Relaxed surfaces of CsTe2Pt4 (Cmmm)

Miller indices refer to the conventional cell with roughly a = 4.0 Å, b = 20.7 Å, c = 4.0 Å. A slab's termination, or an adsorbate's site, needn't be the most stable one. Unless it was free, the lattice is the bulk crystal's, which may come from another functional.

A (010) slab with Pt4Te2 beyond the crystal's formula (CsPt8Te4), relaxed in r2SCAN:
13
Lattice="4.2124 0 0 0 4.1911 0 0 0 31.2567" pbc="T T F"
Te 0 2.096 8.194
Pt 0 0 9.731
Pt 2.106 2.096 9.797
Pt 2.106 0 11.742
Pt 0 2.096 11.661
Te 2.106 2.096 13.261
Cs 0 0 15.628
Te 2.106 2.096 17.996
Pt 2.106 0 19.514
Pt 0 2.096 19.595
Pt 0 0 21.526
Pt 2.106 2.096 21.46
Te 0 2.096 23.063
